Relaxed crystal structures

AlVO4 (C2/m), relaxed in r2SCAN:
{"group": "C2/m", "cell": {"a": 11.665, "b": 3.601, "c": 6.372, "beta": 107.87}, "sites": [["Al", "4i", 0.2053, 0, 0.3179], ["V", "4i", 0.1012, 0, 0.7386], ["O", "4i", 0.1405, 0, 0.0088], ["O", "4i", 0.2616, 0, 0.6476], ["O", "4i", 0.0515, 0, 0.3465], ["O", "4i", 0.3667, 0, 0.3027]]}

Al2Cr3O12 (R-3), relaxed in r2SCANh:
{"group": "R-3", "cell": {"a": 8.542, "c": 22.345}, "sites": [["Al", "6c", 0, 0, 0.1413], ["Al", "6c", 0, 0, 0.3554], ["Cr", "18f", 0.2842, 0.0013, 0.2504], ["O", "18f", 0.1743, -0.0111, 0.1897], ["O", "18f", 0.2027, 0.0629, 0.3056], ["O", "18f", 0.1721, 0.1796, 0.0917], ["O", "18f", 0.0665, 0.861, 0.4026]]}

PbAl4O8 (C2/m), relaxed in r2SCAN:
{"group": "C2/m", "cell": {"a": 11.615, "b": 3.041, "c": 9.54, "beta": 122.68}, "sites": [["Al", "4i", 0.2353, 0, 0.6251], ["Al", "4i", 0.4629, 0, 0.2986], ["Pb", "2a", 0, 0, 0], ["O", "4i", 0.0986, 0, 0.6723], ["O", "4i", 0.1812, 0, 0.2417], ["O", "4i", 0.3562, 0, 0.5436], ["O", "4i", 0.4274, 0, 0.0938]]}

Al2Cr2WO12 (P-1), relaxed in r2SCAN:
{"group": "P-1", "cell": {"a": 9.017, "b": 8.982, "c": 9.187, "alpha": 57.39, "beta": 57.01, "gamma": 57.68}, "sites": [["Al", "2i", 0.1245, 0.1426, 0.1557], ["Al", "2i", 0.3621, 0.3676, 0.3395], ["W", "2i", 0.5365, 0.9681, 0.2492], ["Cr", "2i", 0.2508, 0.5341, 0.968], ["Cr", "2i", 0.971, 0.2492, 0.5279], ["O", "2i", 0.3364, 0.0086, 0.2224], ["O", "2i", 0.1845, 0.3648, 0.0312], ["O", "2i", -0.0246, 0.206, 0.3735], ["O", "2i", 0.5247, 0.1817, 0.229], ["O", "2i", 0.2631, 0.5222, 0.1456], ["O", "2i", 0.1795, 0.247, 0.4685], ["O", "2i", 0.2603, 0.102, 0.9325], ["O", "2i", 0.9052, 0.2654, 0.1015], ["O", "2i", 0.0748, 0.918, 0.2726], ["O", "2i", 0.4509, 0.2109, 0.5347], ["O", "2i", 0.5427, 0.4855, 0.2017], ["O", "2i", 0.1892, 0.5468, 0.458]]}

Al3CrVSiO12 (P-1), relaxed in r2SCAN:
{"group": "P-1", "cell": {"a": 6.479, "b": 7.641, "c": 8.963, "alpha": 93.87, "beta": 107.57, "gamma": 101.7}, "sites": [["Al", "2i", 0.0362, 0.1874, 0.4855], ["Al", "2i", 0.2379, 0.7956, 0.0828], ["Al", "2i", 0.4539, 0.3791, 0.7137], ["V", "2i", 0.0112, 0.4835, 0.7627], ["Si", "2i", 0.1878, 0.0992, 0.8409], ["Cr", "2i", 0.4836, 0.202, 0.3742], ["O", "2i", 0.0363, 0.2224, 0.8895], ["O", "2i", 0.062, 0.0274, 0.6452], ["O", "2i", 0.0416, 0.3478, 0.3405], ["O", "2i", 0.1579, 0.3788, 0.6531], ["O", "2i", 0.1757, 0.5887, 0.9362], ["O", "2i", 0.261, 0.6304, 0.2398], ["O", "2i", 0.2592, 0.7948, 0.5321], ["O", "2i", 0.2287, 0.9392, 0.9393], ["O", "2i", 0.3611, 0.228, 0.5166], ["O", "2i", 0.3621, 0.0158, 0.2611], ["O", "2i", 0.4378, 0.2237, 0.8527], ["O", "2i", 0.4734, 0.3726, 0.272]]}

GaAl2CrVSiO12 (P-1), relaxed in r2SCAN:
{"group": "P-1", "cell": {"a": 6.506, "b": 7.712, "c": 8.94, "alpha": 94.13, "beta": 107.13, "gamma": 101.82}, "sites": [["Al", "2i", 0.034, 0.1848, 0.4836], ["Al", "2i", 0.2349, 0.7965, 0.0813], ["Ga", "2i", 0.4551, 0.3861, 0.7177], ["V", "2i", 0.0117, 0.4888, 0.7617], ["Si", "2i", 0.1874, 0.0992, 0.8424], ["Cr", "2i", 0.4819, 0.1943, 0.3706], ["O", "2i", 0.0384, 0.2218, 0.8927], ["O", "2i", 0.0639, 0.0307, 0.6457], ["O", "2i", 0.0409, 0.3421, 0.337], ["O", "2i", 0.1495, 0.3815, 0.6473], ["O", "2i", 0.1774, 0.5893, 0.9362], ["O", "2i", 0.2547, 0.6311, 0.2388], ["O", "2i", 0.2614, 0.7984, 0.5351], ["O", "2i", 0.2268, 0.9382, 0.9373], ["O", "2i", 0.3558, 0.2223, 0.5102], ["O", "2i", 0.3622, 0.0068, 0.2601], ["O", "2i", 0.4389, 0.2225, 0.8585], ["O", "2i", 0.4685, 0.358, 0.2625]]}

Al6CrV4SiO24 (P1), relaxed in r2SCAN:
{"group": "P1", "cell": {"a": 6.484, "b": 7.729, "c": 9.046, "alpha": 94.94, "beta": 107.39, "gamma": 101.44}, "sites": [["Al", "1a", 0.037, 0.19, 0.489], ["Al", "1a", 0.9648, 0.8139, 0.5103], ["Al", "1a", 0.2407, 0.797, 0.0634], ["Al", "1a", 0.755, 0.2022, 0.8951], ["Al", "1a", 0.4544, 0.3892, 0.712], ["Al", "1a", 0.5387, 0.6296, 0.287], ["V", "1a", 0.002, 0.4889, 0.75], ["V", "1a", 0.9892, 0.5062, 0.2349], ["Si", "1a", 0.1916, 0.103, 0.8363], ["V", "1a", 0.807, 0.9046, 0.1513], ["Cr", "1a", 0.4806, 0.2085, 0.3725], ["V", "1a", 0.514, 0.8026, 0.6229], ["O", "1a", 0.0389, 0.2149, 0.8958], ["O", "1a", 0.9585, 0.7983, 0.0725], ["O", "1a", 0.0601, 0.0315, 0.6418], ["O", "1a", 0.9492, 0.9803, 0.3541], ["O", "1a", 0.0377, 0.3442, 0.3401], ["O", "1a", 0.9473, 0.6502, 0.6465], ["O", "1a", 0.1513, 0.3781, 0.6508], ["O", "1a", 0.8393, 0.6341, 0.3211], ["O", "1a", 0.1664, 0.5904, 0.9243], ["O", "1a", 0.8326, 0.408, 0.0579], ["O", "1a", 0.2456, 0.6364, 0.228], ["O", "1a", 0.7389, 0.3684, 0.7515], ["O", "1a", 0.2484, 0.7954, 0.525], ["O", "1a", 0.7358, 0.2027, 0.4608], ["O", "1a", 0.2488, 0.9435, 0.9282], ["O", "1a", 0.755, 0.072, 0.0593], ["O", "1a", 0.3595, 0.2314, 0.5147], ["O", "1a", 0.6448, 0.7785, 0.4731], ["O", "1a", 0.3542, 0.0296, 0.2504], ["O", "1a", 0.6358, 0.9939, 0.7443], ["O", "1a", 0.4368, 0.2351, 0.848], ["O", "1a", 0.5402, 0.7723, 0.1348], ["O", "1a", 0.4772, 0.3861, 0.2834], ["O", "1a", 0.5229, 0.625, 0.7219]]}

Ga2Al4CrV4SiO24 (P1), relaxed in r2SCAN:
{"group": "P1", "cell": {"a": 6.515, "b": 7.796, "c": 9.025, "alpha": 95.32, "beta": 106.86, "gamma": 101.5}, "sites": [["Al", "1a", 0.037, 0.19, 0.489], ["Al", "1a", 0.9694, 0.8187, 0.5133], ["Al", "1a", 0.2431, 0.8013, 0.065], ["Al", "1a", 0.7608, 0.205, 0.8996], ["Ga", "1a", 0.4576, 0.3978, 0.7197], ["Ga", "1a", 0.5378, 0.6255, 0.2888], ["V", "1a", 0.0034, 0.497, 0.7506], ["V", "1a", 0.9899, 0.5037, 0.237], ["Si", "1a", 0.1929, 0.1038, 0.8396], ["V", "1a", 0.8078, 0.9068, 0.1513], ["Cr", "1a", 0.4804, 0.2015, 0.3706], ["V", "1a", 0.5163, 0.8104, 0.6276], ["O", "1a", 0.0419, 0.213, 0.9024], ["O", "1a", 0.9598, 0.8023, 0.0721], ["O", "1a", 0.0638, 0.0364, 0.6442], ["O", "1a", 0.9487, 0.9792, 0.3553], ["O", "1a", 0.0399, 0.3417, 0.3392], ["O", "1a", 0.9487, 0.6584, 0.6508], ["O", "1a", 0.1439, 0.3816, 0.6478], ["O", "1a", 0.8492, 0.6336, 0.3282], ["O", "1a", 0.1688, 0.5935, 0.9257], ["O", "1a", 0.8312, 0.4092, 0.0597], ["O", "1a", 0.2397, 0.6385, 0.2271], ["O", "1a", 0.7479, 0.3695, 0.7547], ["O", "1a", 0.2522, 0.7996, 0.5292], ["O", "1a", 0.735, 0.2003, 0.4594], ["O", "1a", 0.2504, 0.9434, 0.9272], ["O", "1a", 0.7563, 0.0741, 0.0619], ["O", "1a", 0.3566, 0.2265, 0.5106], ["O", "1a", 0.6513, 0.7854, 0.4802], ["O", "1a", 0.3568, 0.0207, 0.2499], ["O", "1a", 0.6371, 1.0024, 0.7456], ["O", "1a", 0.4391, 0.2355, 0.8557], ["O", "1a", 0.5421, 0.7738, 0.1314], ["O", "1a", 0.4739, 0.3736, 0.277], ["O", "1a", 0.5296, 0.6396, 0.733]]}

AlCrVO7 (P-1), relaxed in r2SCAN:
{"group": "P-1", "cell": {"a": 5.339, "b": 6.457, "c": 7.558, "alpha": 95.21, "beta": 90.12, "gamma": 101.29}, "sites": [["Al", "2i", 0.8322, 0.3154, 0.405], ["V", "2i", 0.6911, 0.7654, 0.3278], ["Cr", "2i", 0.3036, 0.2187, 0.1242], ["O", "2i", 0.8987, 0.6229, 0.4228], ["O", "2i", 0.7949, 0.0213, 0.383], ["O", "2i", 0.4079, 0.6943, 0.4159], ["O", "2i", 0.0767, 0.321, 0.2204], ["O", "2i", 0.5754, 0.3127, 0.2336], ["O", "2i", 0.3319, 0.2849, 0.9088], ["O", "2i", 0.2379, 0.9716, 0.1288]]}
